Relaxed structures from a DFT study of the reaction Si-CH3 + HCl → Si-Cl + CH4 of one molecule with one Si-CH3 bond in porous organosilicate glass (SiCOH) with two methyl groups to three Si (modelled as Si27C18O45H54)

They can include metastable forms, forms that only their symmetry keeps from distorting, and reference structures, such as a clean host or a free molecule. Many lattices were held, and may come from another functional. Learned potentials proposed many of the starting structures, and made any amorphous part.

A cell of the film with the gas or its products, at a minimum along the reaction's path (18 C, 1 Cl, 55 H, 45 O and 27 Si atoms), relaxed in r2SCAN+rVV10:
146
Lattice="13.2797 -0.2623 0.3669 -0.2554 13.3476 0.0317 0.3638 0.0324 12.6453" pbc="T T T"
O 4.268 11.465 0.229
Si 6.805 3.34 0.379
O 10.273 1.584 0.491
O 3.456 0.52 0.603
O 8.399 3.427 0.62
O 4.338 6.553 0.706
O 5.158 9.047 0.716
Si 3.861 8.087 0.816
O 6.829 11.043 0.781
Si 12.142 4.673 1.082
Si 12.207 12.342 1.087
Si 7.567 12.424 1.134
O 11.799 8.327 1.279
Si 9.676 2.786 1.378
H 1.478 2.588 1.518
O 6.726 0.158 1.597
O 10.806 3.904 1.59
O 6.097 2.701 1.688
H 12.664 1.313 1.768
H 0.768 5.998 1.833
O 12.124 10.893 1.801
H 3.036 3.335 1.872
Si 3.164 0.918 2.149
O 0.701 9.384 2.11
C 2.337 2.555 2.193
O 3.076 8.283 2.199
C 12.494 0.36 2.278
Si 12.397 9.401 2.327
O 8.653 12.17 2.303
Si 6.101 1.322 2.532
C 13.126 5.242 2.528
H 11.527 0.426 2.788
O 9.241 2.218 2.82
H 0.127 4.666 2.805
O 4.593 0.962 2.948
O 2.043 13.104 2.908
H 13.28 0.206 3.02
H 12.546 5.956 3.122
Si 1.998 9.139 3.062
H 1.995 2.799 3.204
O 2.674 10.576 3.414
O 11.661 9.18 3.748
O 6.964 1.479 3.889
Si 8.705 12.023 3.928
H 7.029 10.24 4.148
Si 2.17 11.973 4.075
Si 8.565 1.651 4.18
H 6.282 11.836 4.223
H 1.151 7.228 4.345
O 10.008 11.157 4.306
O 9.171 0.176 4.509
C 7.151 11.253 4.545
C 1.56 8.214 4.586
O 0.661 11.736 4.632
H 11.805 0.053 4.912
H 8.905 8.33 4.912
Si 10.797 9.881 4.933
H 4.35 12.496 5.071
H 2.44 8.068 5.221
H 0.809 8.761 5.165
H 8.434 3.781 5.359
C 3.314 12.488 5.419
C 8.851 2.794 5.581
H 7.129 11.2 5.638
H 3.338 0.149 5.741
C 9.636 8.656 5.658
H 9.921 2.913 5.776
C 12.238 -0.023 5.909
H 12.934 0.813 6.047
H 10.174 7.772 6.011
O 11.803 10.454 6.079
Si 12.838 11.71 6.17
H 3.236 11.801 6.268
H 8.377 2.42 6.493
H 9.092 9.08 6.508
H 11.429 0.09 6.635
H 12.61 6.515 6.593
O 0.307 11.92 7.249
H 2.009 1.375 7.442
H 12.248 8.069 7.392
C 12.413 7.002 7.551
H 10.4 2.008 8.027
H 11.884 2.968 7.989
H 11.527 6.555 8.008
H 3.1 4.012 8.149
H 3.093 0.202 8.216
H 13.272 6.865 8.209
C 2.138 0.726 8.316
H 6.414 0.735 8.42
Si 0.472 12.905 8.53
H 4.597 4.827 8.602
H 7.214 2.296 8.682
C 11.139 2.519 8.652
H 0.499 4.71 8.741
C 3.578 4.606 8.935
O 12.613 0.119 9.018
H 3.042 5.556 9.019
C 6.96 1.34 9.151
H 2.203 1.359 9.207
H 10.621 3.325 9.182
H 7.896 0.828 9.4
Cl 2.295 8.577 9.428
Si 11.877 1.312 9.828
C 0.21 4.96 9.766
O 0.681 11.975 9.845
H 6.392 6.014 9.994
H 12.427 4.959 10.129
H 0.764 5.857 10.063
H 11.607 7.692 10.244
H 5.1 7.2 10.263
H 5.423 9.883 10.305
O 4.572 2.379 10.365
H 6.503 11.287 10.43
Si 3.605 3.673 10.528
O 10.662 0.659 10.697
Si 5.971 1.609 10.673
C 5.917 6.653 10.746
H 7.139 9.658 10.691
O 12.965 1.986 10.837
O 2.115 3.163 10.932
Si 0.535 3.561 10.924
C 6.271 10.304 10.854
H 11.688 9.28 11.022
H 6.664 7.379 11.079
C 11.424 8.228 11.18
O 2.905 12.48 11.153
O 5.584 0.167 11.324
Si 1.407 11.882 11.276
H 10.354 8.181 11.403
Si 1.908 8.808 11.425
O 6.863 2.472 11.721
O 4.18 4.592 11.741
O 1.447 10.318 11.702
O 0.733 7.795 11.84
Si 5.331 5.653 12.178
O 3.267 8.459 12.193
Si 4.102 12.858 12.179
Si 10.457 0.277 12.25
O 0.623 12.683 12.428
O 8.704 13.031 12.476
Si 12.406 7.519 12.558
Si 5.895 10.489 12.646
O 11.286 12.524 12.738
O 13.382 3.687 12.808
O 6.596 4.859 12.815
O 12.019 5.966 12.815

A cell of the film after the reaction, with the volatile product taken out (17 C, 1 Cl, 51 H, 45 O and 27 Si atoms), relaxed in r2SCAN+rVV10:
141
Lattice="13.2797 -0.2623 0.3669 -0.2554 13.3476 0.0317 0.3638 0.0324 12.6453" pbc="T T T"
O 4.275 11.466 0.22
Si 6.802 3.327 0.37
O 10.289 1.596 0.485
O 3.47 0.518 0.598
O 8.394 3.417 0.617
O 4.336 6.55 0.719
O 5.149 9.046 0.723
O 6.84 11.025 0.736
Si 3.856 8.084 0.836
Si 12.124 4.705 1.072
Si 7.579 12.394 1.129
Si 12.234 12.366 1.11
O 11.781 8.38 1.262
Si 9.679 2.79 1.374
H 1.52 2.602 1.498
O 6.738 0.123 1.606
O 10.796 3.923 1.582
O 6.094 2.666 1.667
H 12.684 1.347 1.77
H 0.748 6.034 1.821
O 12.159 10.928 1.846
H 3.08 3.328 1.89
Si 3.177 0.91 2.146
O 0.703 9.362 2.104
C 2.365 2.554 2.191
O 3.082 8.273 2.227
C 12.517 0.397 2.287
Si 12.404 9.417 2.332
O 8.653 12.107 2.302
Si 6.111 1.297 2.526
C 13.116 5.26 2.517
H 11.549 0.464 2.794
O 9.257 2.211 2.816
H 0.135 4.674 2.773
O 4.604 0.938 2.949
O 2.052 13.096 2.899
H 13.301 0.252 3.033
H 12.536 5.956 3.135
Si 1.989 9.128 3.074
H 2.005 2.797 3.197
O 2.659 10.568 3.424
O 11.675 9.18 3.754
O 6.976 1.475 3.879
Si 8.692 11.988 3.93
Si 2.167 11.974 4.075
Si 8.578 1.631 4.17
H 7.019 10.211 4.205
H 6.26 11.803 4.183
O 9.977 11.11 4.336
H 1.143 7.217 4.356
O 9.172 0.149 4.485
C 1.534 8.209 4.599
C 7.127 11.244 4.553
O 0.657 11.758 4.633
H 11.767 0.037 4.923
H 9.001 8.207 4.96
Si 10.812 9.86 4.952
H 4.352 12.477 5.079
H 2.405 8.081 5.249
H 0.766 8.751 5.161
H 8.465 3.745 5.387
C 3.315 12.478 5.421
C 8.876 2.751 5.587
H 7.082 11.245 5.646
H 3.346 0.14 5.746
C 9.711 8.593 5.699
H 9.948 2.857 5.776
C 12.216 -0.023 5.915
H 12.902 0.823 6.033
H 10.299 7.748 6.071
O 11.814 10.457 6.087
Si 12.837 11.721 6.175
H 3.225 11.79 6.268
H 8.406 2.362 6.495
H 9.144 9.005 6.538
H 11.417 0.087 6.652
O 0.313 11.939 7.252
H 2.044 1.384 7.457
H 10.35 1.99 8.049
H 11.82 2.972 7.98
H 3.125 4.006 8.136
H 3.11 0.189 8.224
C 2.163 0.727 8.326
H 6.366 0.765 8.391
Si 0.482 12.924 8.533
H 4.621 4.82 8.596
H 7.162 2.327 8.652
C 11.093 2.514 8.658
H 0.483 4.748 8.711
C 3.598 4.606 8.921
O 12.631 0.153 9.007
H 3.064 5.558 8.99
C 6.922 1.366 9.117
H 2.236 1.351 9.222
H 10.573 3.313 9.197
H 7.864 0.855 9.344
Cl 2.313 8.577 9.446
C 0.193 5.002 9.735
Si 11.872 1.325 9.825
O 0.672 11.996 9.855
H 0.745 5.9 10.029
H 6.39 6.012 10.006
H 12.408 4.995 10.1
H 11.587 7.698 10.237
H 5.126 7.223 10.287
H 5.371 9.846 10.304
O 4.551 2.381 10.384
H 6.451 11.25 10.393
Si 3.598 3.689 10.522
O 10.683 0.64 10.704
Si 5.959 1.617 10.66
H 7.095 9.625 10.657
O 12.951 2.028 10.821
C 5.931 6.655 10.764
C 6.23 10.271 10.832
O 2.096 3.203 10.911
Si 0.519 3.606 10.899
H 11.692 9.298 10.989
H 6.696 7.361 11.102
O 2.91 12.485 11.146
C 11.416 8.252 11.165
O 5.589 0.169 11.309
Si 1.41 11.894 11.279
H 10.346 8.223 11.392
Si 1.904 8.815 11.438
O 6.868 2.476 11.699
O 4.17 4.609 11.735
O 1.446 10.33 11.702
O 0.717 7.811 11.842
Si 5.328 5.655 12.188
O 3.25 8.459 12.223
Si 4.11 12.859 12.17
Si 10.477 0.277 12.261
O 0.643 12.699 12.441
O 8.727 13.027 12.491
Si 12.389 7.553 12.554
Si 5.889 10.475 12.629
O 13.364 3.735 12.782
O 6.584 4.845 12.825
O 11.988 6.005 12.822
O 11.308 12.532 12.765

A cell of the film after the reaction, with the volatile product taken out (17 C, 1 Cl, 51 H, 45 O and 27 Si atoms), relaxed in r2SCAN+rVV10:
141
Lattice="13.2797 -0.2623 0.3669 -0.2554 13.3476 0.0317 0.3638 0.0324 12.6453" pbc="T T T"
O 4.152 11.697 0.178
O 4.749 9.145 0.346
O 6.661 10.946 0.409
O 8.418 3.484 0.484
O 10.132 1.48 0.565
O 12.448 6.081 0.647
O 4.308 6.578 0.585
O 3.428 0.744 0.651
Si 3.621 8.034 0.652
O 10.903 3.99 0.957
Si 7.541 12.171 0.958
Si 12.309 12.365 1.145
Si 9.745 2.909 1.195
Si 12.416 4.552 1.172
O 11.602 8.534 1.214
O 6.112 2.516 1.34
O 6.853 -0.005 1.527
H 12.939 1.365 1.587
H 1.677 2.78 1.905
O 0.595 9.247 2.033
O 12.201 10.996 2.001
O 3 8.239 2.118
O 8.507 11.638 2.142
C 12.7 0.488 2.199
H 3.292 3.415 2.226
Si 3.303 0.987 2.254
Si 6.255 1.255 2.338
Si 12.322 9.431 2.348
C 2.57 2.646 2.522
H 0.202 0.62 2.583
H 11.748 0.675 2.704
H 0.664 5.071 2.703
O 9.513 2.701 2.785
O 4.799 0.896 2.92
C 12.908 4.479 2.939
Si 1.909 9.078 2.98
O 2.184 13.146 2.964
H 12.821 3.464 3.339
O 2.538 10.544 3.288
H 12.26 5.135 3.53
O 7.219 1.631 3.58
H 2.3 2.815 3.57
Si 8.743 12.012 3.712
O 9.445 0.234 3.762
O 11.622 9.147 3.777
Si 8.818 1.732 3.892
Si 2.183 11.934 4.049
H 1.063 7.206 4.326
O 9.969 11.133 4.265
H 6.393 12.335 4.351
C 1.506 8.184 4.536
H 6.897 10.66 4.606
O 0.664 11.824 4.611
C 7.216 11.704 4.696
H 11.731 0.079 4.856
Si 10.777 9.901 4.946
H 8.954 8.265 5.045
H 2.404 8.028 5.142
H 0.789 8.758 5.132
H 4.406 12.019 5.07
C 3.388 12.224 5.409
C 9.102 2.414 5.569
H 8.648 3.403 5.681
C 12.202 0.046 5.84
H 10.175 2.504 5.764
C 9.651 8.704 5.765
H 7.375 11.919 5.759
H 3.356 13.258 5.762
H 12.894 0.893 5.921
O 11.796 10.533 6.044
Si 12.822 11.793 6.129
H 10.222 7.891 6.222
H 8.675 1.752 6.33
H 3.169 11.566 6.257
H 11.424 0.18 6.598
H 9.069 9.189 6.555
H 2.122 1.359 7.247
O 0.261 12.019 7.222
H 3.153 4.152 7.937
H 3.159 0.17 8.062
C 2.241 0.756 8.155
H 11.795 3.191 8.21
H 10.349 2.174 8.255
H 6.403 0.51 8.373
H 7.333 2.018 8.432
H 4.595 5.051 8.418
Si 0.519 13.028 8.467
C 3.595 4.747 8.744
H 0.447 4.845 8.839
C 11.106 2.664 8.876
H 2.996 5.653 8.869
O 12.718 0.332 8.975
C 7.004 1.157 9.021
H 2.371 1.431 9.005
H 7.894 0.603 9.34
Cl 2.301 8.5 9.282
H 10.59 3.404 9.496
O 0.718 12.124 9.805
Si 11.947 1.4 9.916
C 0.246 5.036 9.899
O 4.704 2.508 10.05
H 6.566 6.121 9.976
H 4.81 10.223 10.075
H 6.069 11.47 10.144
H 0.812 5.926 10.19
H 5.27 7.31 10.205
Si 3.698 3.759 10.297
H 6.51 9.76 10.25
H 12.463 5.013 10.366
Si 6.049 1.71 10.488
C 5.76 10.5 10.545
O 2.244 3.162 10.718
C 6.053 6.741 10.719
H 11.027 6.77 10.699
O 10.795 0.611 10.757
O 13.023 2.049 10.959
Si 0.693 3.587 10.952
H 6.784 7.45 11.121
O 2.892 12.868 11.089
Si 1.773 8.887 11.222
Si 1.519 12.013 11.194
H 10.418 8.304 11.336
O 5.599 0.428 11.382
O 6.997 2.68 11.388
O 0.271 8.372 11.417
O 4.26 4.652 11.531
O 1.894 10.464 11.472
C 10.813 7.323 11.617
Si 5.37 5.703 12.08
H 10.033 6.787 12.167
O 2.814 8.115 12.169
Si 4.067 13.139 12.172
Si 10.495 0.189 12.283
Si 5.597 10.593 12.377
O 0.679 12.569 12.439
O 8.788 12.821 12.39
O 0.498 3.943 12.53
Si 12.308 7.519 12.665
Si 7.205 3.4 12.82
O 6.578 4.879 12.791
O 11.352 12.507 12.847

A cell of the film after the gas was taken out (18 C, 54 H, 45 O and 27 Si atoms), relaxed in r2SCAN+rVV10:
144
Lattice="13.2797 -0.2623 0.3669 -0.2554 13.3476 0.0317 0.3638 0.0324 12.6453" pbc="T T T"
Si 6.654 3.239 0.311
O 10.131 1.518 0.435
O 3.388 0.417 0.537
O 8.246 3.347 0.555
O 4.19 6.46 0.63
Si 3.714 7.999 0.733
O 5.029 8.943 0.671
O 6.704 10.943 0.741
Si 11.992 4.613 0.991
Si 12.082 12.289 1.033
Si 7.433 12.328 1.101
O 11.67 8.288 1.172
Si 9.531 2.725 1.315
H 1.354 2.449 1.395
O 10.65 3.856 1.507
O 6.586 0.056 1.566
O 5.953 2.604 1.625
H 12.526 1.264 1.718
H 0.634 5.917 1.731
H 2.893 3.218 1.784
O 12.008 10.845 1.754
Si 3.048 0.808 2.075
C 2.196 2.432 2.093
O 2.921 8.186 2.116
O 0.552 9.306 2.071
C 12.367 0.306 2.224
Si 12.258 9.338 2.249
O 8.517 12.072 2.271
C 12.996 5.156 2.431
Si 5.965 1.235 2.485
H 11.405 0.363 2.744
H 0.004 4.567 2.689
O 9.109 2.162 2.764
O 1.935 12.978 2.819
O 4.457 0.881 2.908
H 13.16 0.156 2.96
H 12.427 5.861 3.047
Si 1.855 9.033 3
H 1.825 2.679 3.093
O 2.545 10.458 3.38
O 11.491 9.101 3.653
O 6.834 1.411 3.837
Si 8.569 11.951 3.899
Si 2.052 11.872 4.01
Si 8.436 1.586 4.122
H 6.902 10.168 4.181
H 6.143 11.76 4.185
H 1.004 7.107 4.261
O 9.862 11.076 4.291
O 9.046 0.113 4.453
C 1.414 8.089 4.515
C 7.014 11.198 4.536
O 0.546 11.664 4.582
H 11.679 -0.044 4.875
H 8.845 8.146 4.881
Si 10.667 9.789 4.872
H 4.232 12.414 5.007
H 0.661 8.633 5.096
H 2.293 7.937 5.15
H 8.298 3.711 5.318
C 3.196 12.397 5.351
C 8.724 2.725 5.527
C 9.541 8.546 5.624
H 6.986 11.189 5.631
H 3.21 0.055 5.676
H 9.795 2.85 5.711
C 12.104 -0.13 5.876
H 12.79 0.71 6.03
H 10.117 7.709 6.03
O 11.698 10.343 6.003
Si 12.718 11.607 6.118
H 3.119 11.708 6.198
H 8.264 2.34 6.442
H 8.96 8.982 6.442
H 11.287 -0.034 6.596
O 0.174 11.799 7.205
H 1.83 1.276 7.401
H 10.244 1.839 7.933
H 11.735 2.788 7.868
H 3.018 3.801 8.058
H 2.937 0.11 8.153
C 1.978 0.622 8.268
H 6.242 0.769 8.289
C 10.986 2.364 8.543
H 4.468 4.693 8.525
Si 0.329 12.782 8.492
H 7.043 2.311 8.639
H 0.363 4.64 8.645
C 3.448 4.442 8.835
H 2.869 5.369 8.864
H 1.206 8.912 8.924
O 12.458 -0.027 8.994
H 10.472 3.188 9.049
C 6.794 1.327 9.051
H 2.047 1.248 9.164
H 2.414 7.642 9.188
H 2.897 9.344 9.191
H 7.734 0.803 9.256
C 2.105 8.648 9.49
Si 11.719 1.194 9.758
O 0.563 11.844 9.798
H 6.223 5.897 9.909
C 13.332 4.621 10.033
H 12.267 4.87 10.015
H 0.59 5.782 9.986
H 11.503 7.597 10.146
H 4.949 7.102 10.183
O 4.409 2.265 10.346
H 5.374 9.714 10.256
H 6.422 11.141 10.37
Si 3.446 3.565 10.46
O 10.501 0.573 10.647
Si 5.828 1.514 10.601
O 12.804 1.906 10.741
C 5.761 6.545 10.662
H 7.086 9.531 10.677
O 1.945 3.078 10.847
Si 0.368 3.482 10.829
C 6.203 10.163 10.811
H 11.616 9.203 10.886
H 6.518 7.263 10.987
C 11.334 8.16 11.069
O 2.773 12.395 11.094
O 5.467 0.048 11.213
Si 1.276 11.791 11.244
H 10.263 8.138 11.292
Si 1.795 8.75 11.303
O 6.727 2.354 11.662
O 4.002 4.516 11.655
O 1.317 10.248 11.717
O 0.625 7.719 11.758
Si 5.167 5.558 12.101
O 3.157 8.381 12.094
Si 3.994 12.752 12.096
Si 10.313 0.204 12.206
O 0.488 12.643 12.359
O 8.567 12.947 12.447
Si 12.304 7.463 12.466
Si 5.786 10.373 12.592
O 13.206 3.613 12.707
O 6.427 4.747 12.727
O 11.884 5.916 12.732
O 11.153 12.462 12.692
O 4.521 11.386 12.778

A cell of the film with the gas or its products, at a minimum along the reaction's path (18 C, 1 Cl, 55 H, 45 O and 27 Si atoms), relaxed in r2SCAN+rVV10:
146
Lattice="13.1147 -0.3886 -0.0922 -0.3884 13.3201 0.3641 -0.1153 0.3827 12.5071" pbc="T T T"
O 9.964 -0.247 -0.041
O 2.986 0.991 0.057
C 11.45 3.146 0.395
H 10.903 4.095 0.408
Si 10.827 12.048 0.449
Si 8.451 -0.091 0.533
O 0.9 4.762 0.642
C 10.25 10.305 0.617
H 11.103 9.62 0.671
Si 2.086 10.946 0.727
O 8.22 1.457 0.966
H 8.142 4.504 1.234
Si 2.219 5.518 1.193
H 6.454 3.966 1.257
H 11.529 2.791 1.428
O 1.713 9.559 1.432
Si 3.071 0.369 1.538
H 9.681 10.202 1.547
C 7.379 4.008 1.842
O 1.697 6.933 1.787
O 2.461 12.081 1.822
O 11.728 12.421 1.764
H 3.47 3.581 2.024
O 4.538 0.694 2.117
O 7.942 12.277 2.214
Si 7.925 2.319 2.311
H 4.426 8.247 2.289
H 6.509 9.569 2.292
O 1.965 1.061 2.491
C 3.098 4.516 2.457
Si 1.992 8.356 2.479
H 7.194 4.625 2.727
H 3.957 5.058 2.867
C 3.722 8.452 3.103
O 6.775 1.561 3.188
O 9.268 2.359 3.221
H 8.025 9.335 3.179
C 7.031 9.791 3.228
O 12.655 10.411 3.203
Si 5.573 0.505 3.346
H 2.421 4.255 3.278
Si 11.903 11.847 3.264
H 3.941 9.453 3.49
Si 7.191 11.602 3.489
O 0.892 8.54 3.664
O 5.729 12.3 3.666
Si 1.204 1.057 3.917
H 3.916 7.726 3.899
H 6.483 9.314 4.045
O 10.472 11.63 3.975
H 11.291 6.356 4.067
O 0.55 2.504 4.213
O -0.355 13.266 4.254
Si 0.281 9.855 4.379
Si 9.841 2.088 4.718
O 4.851 0.805 4.755
O 11.236 2.911 4.838
O 8.038 11.91 4.844
O 10.198 0.515 4.913
H 9.892 7.105 4.867
C 10.827 6.562 5.037
O 1.484 10.714 5.038
O 2.231 0.711 5.109
Si 9.591 12.233 5.211
Si 12.764 2.728 5.35
O 12.35 8.967 5.409
H 10.591 5.599 5.501
H 2.95 6.082 5.498
O 0.214 4.606 5.744
Si 3.668 0.344 5.767
H 7.669 2.113 5.844
C 8.628 2.622 5.994
H 8.45 3.701 5.952
Si 11.962 7.539 6.097
H 3.754 8.937 6.077
O 3.361 12.048 6.305
C 2.712 5.692 6.493
O 0.245 7.134 6.491
Si 2.271 10.856 6.451
H 12.548 0.639 6.643
H 3.112 4.674 6.556
Si 0.89 5.667 6.757
H 9.891 10.376 6.786
C 10.076 11.454 6.803
C 12.864 1.665 6.855
C 3.117 9.285 6.897
H 8.993 2.382 6.996
H 11.146 11.6 6.992
H 2.373 8.508 7.104
H 3.231 6.305 7.235
H 0.771 2.011 7.34
H 3.801 2.268 7.289
C 3.857 1.18 7.389
O 11.262 7.895 7.524
H 12.218 2.064 7.645
O 1.165 11.283 7.579
H 9.524 11.889 7.643
H 4.821 0.933 7.845
H 3.742 9.415 7.783
H 3.064 0.859 8.074
O 0.55 5.234 8.298
Si 11.857 8.088 9.026
O 0.115 9.351 9.044
H 4.563 7.15 9.09
Si 0.865 10.773 9.081
Cl 10.096 3.731 9.265
H 5.264 9.626 9.409
H 2.244 3.421 9.47
O 12.278 6.634 9.616
H 4.565 5.511 9.751
Si 0.324 5.91 9.752
H 10.391 9.894 9.782
O 2.287 10.627 9.833
O -0.074 11.853 9.838
H 3.728 2.564 9.941
H 11.225 3.912 9.88
C 4.546 6.571 10.02
H 5.287 11.309 9.955
H 9.668 8.299 10.093
C 10.602 8.869 10.104
C 2.835 3.069 10.321
O 1.705 6.565 10.256
C 5.086 10.28 10.267
O 1.263 0.7 10.573
H 5.466 6.795 10.569
O -0.206 4.736 10.741
H 7.152 0.488 10.904
H 3.164 3.938 10.901
Si 3.376 10.123 10.924
Si 3.066 6.993 11.03
H 5.813 10.015 11.041
H 10.966 8.904 11.134
Si -0.005 12.693 11.217
O 3.033 8.589 11.335
Si 1.873 1.953 11.415
O 11.618 12.662 11.621
H 6.878 12.118 11.782
C 6.705 13.139 12.133
O 0.64 2.698 12.155
O 3.236 11.072 12.245
H 10.74 2.797 12.346
Si -0.114 4.129 12.273
H 9.492 10.38 12.295
O 3.116 6.2 12.449
O 0.689 11.793 12.37
H 5.687 13.19 12.535

A cell of the film with the gas or its products, at a minimum along the reaction's path (18 C, 1 Cl, 55 H, 45 O and 27 Si atoms), relaxed in r2SCAN+rVV10:
146
Lattice="13.1147 -0.3886 -0.0922 -0.3884 13.3201 0.3641 -0.1153 0.3827 12.5071" pbc="T T T"
O 9.936 -0.238 -0.024
O 3.162 1.004 0.15
H 11.425 9.785 0.4
C 10.508 10.384 0.37
Si 10.9 12.184 0.433
Si 8.443 -0.204 0.606
O 0.842 5.017 0.666
Si 2.098 11.031 0.672
O 8.098 1.35 1.031
H 11.476 2.835 1.008
Si 2.276 5.622 1.131
H 9.888 10.092 1.226
O 1.721 9.594 1.278
H 8.133 4.396 1.546
Si 3.186 0.341 1.613
H 6.443 3.87 1.607
H 3.463 3.56 1.712
O 2.52 12.065 1.848
O 11.681 12.54 1.821
O 1.952 7.023 1.871
C 7.396 3.854 2.146
O 4.648 0.571 2.249
C 3.171 4.469 2.249
H 4.54 8.655 2.242
O 8.045 12.204 2.314
Si 2.112 8.518 2.433
H 6.832 9.403 2.353
Si 7.944 2.133 2.469
O 2.087 1.051 2.557
H 4.08 4.932 2.648
H 2.533 4.168 3.087
H 7.263 4.394 3.09
C 3.82 8.82 3.051
O 9.368 2.077 3.241
O 12.732 10.552 3.182
H 8.313 9.281 3.318
C 7.286 9.662 3.314
Si 11.931 11.958 3.303
O 6.865 1.339 3.397
H 3.945 9.848 3.409
Si 5.644 0.288 3.488
O 1.002 8.696 3.61
Si 7.316 11.478 3.58
O 5.808 12.088 3.726
H 4.076 8.139 3.87
Si 1.309 1.089 3.969
H 11.372 6.347 3.981
H 6.729 9.148 4.103
O 10.544 11.688 4.075
O 0.76 2.579 4.279
Si 0.323 9.96 4.35
O -0.337 13.401 4.277
Si 9.941 2.006 4.768
O 11.36 2.787 4.768
H 9.952 7.078 4.76
O 4.908 0.505 4.899
C 10.897 6.556 4.945
O 8.113 11.848 4.948
H 2.853 6.161 5.035
O 1.465 10.816 5.119
O 10.21 0.463 5.189
O 2.287 0.659 5.172
O 12.34 9.001 5.295
Si 12.872 2.758 5.354
H 10.675 5.593 5.416
Si 9.656 12.183 5.351
H 8.589 3.84 5.694
O 0.166 4.687 5.729
Si 3.669 0.271 5.923
H 7.799 2.272 5.935
C 8.764 2.789 5.948
H 3.125 4.713 6.008
C 2.763 5.747 6.045
Si 12.002 7.573 6.003
H 2.486 8.415 6.338
O 0.311 7.217 6.395
H 4.035 9.254 6.529
Si 1.007 5.76 6.598
Si 2.136 10.802 6.602
H 12.77 0.695 6.715
H 3.42 6.312 6.713
O 3.21 12.017 6.686
H 10.018 10.24 6.807
C 3.003 9.202 6.891
C 10.157 11.321 6.892
C -0.115 2.139 6.986
H 9.152 2.754 6.971
H 11.219 11.498 7.097
H 3.896 2.354 7.218
C 3.902 1.282 7.437
H 0.894 2.195 7.41
O 11.284 7.913 7.421
H 12.306 2.122 7.658
O 0.915 11.062 7.654
H 9.581 11.683 7.75
H 4.856 1.045 7.92
H 3.014 8.911 7.945
H 3.101 1.077 8.155
O 0.916 5.375 8.18
H 4.87 10.182 8.912
Si 11.65 7.974 9.005
H 4.798 7.232 9.091
Si 0.6 10.795 9.215
O 12.683 9.191 9.291
O 12.371 6.581 9.423
H 2.63 3.539 9.599
H 4.524 5.554 9.581
Si 0.571 6.043 9.616
H 9.617 9.136 9.704
H 4.864 11.777 9.672
H 9.406 7.377 9.77
O 1.993 10.452 9.946
C 4.837 10.702 9.873
O -0.055 12.128 9.862
C 4.65 6.574 9.954
C 10.106 8.194 9.972
H 4.04 2.555 10.056
O 1.82 6.955 10.094
C 3.19 3.123 10.443
H 5.742 10.439 10.429
O 1.41 0.903 10.635
O 0.275 4.836 10.635
H 5.564 6.599 10.555
Si 3.335 10.252 10.831
Si 3.199 7.134 10.943
H 7.097 0.229 10.99
Cl 7.125 3.435 11.03
H 3.591 3.951 11.038
H 10.313 8.208 11.046
O 3.383 8.705 11.321
Si 0.065 12.946 11.251
Si 2.122 2.085 11.509
O 11.719 13.014 11.679
H 11.028 2.82 11.823
H 9.848 10.515 11.962
H 6.917 11.896 11.95
H 7.496 2.752 12.076
O 3.222 11.222 12.143
Si 0.092 4.295 12.163
O 0.968 2.928 12.271
O 3.09 6.287 12.324
C 6.696 12.924 12.253
H 10.849 4.491 12.39
O 0.691 11.982 12.396
C 11.451 3.581 12.485
H 5.681 12.943 12.665
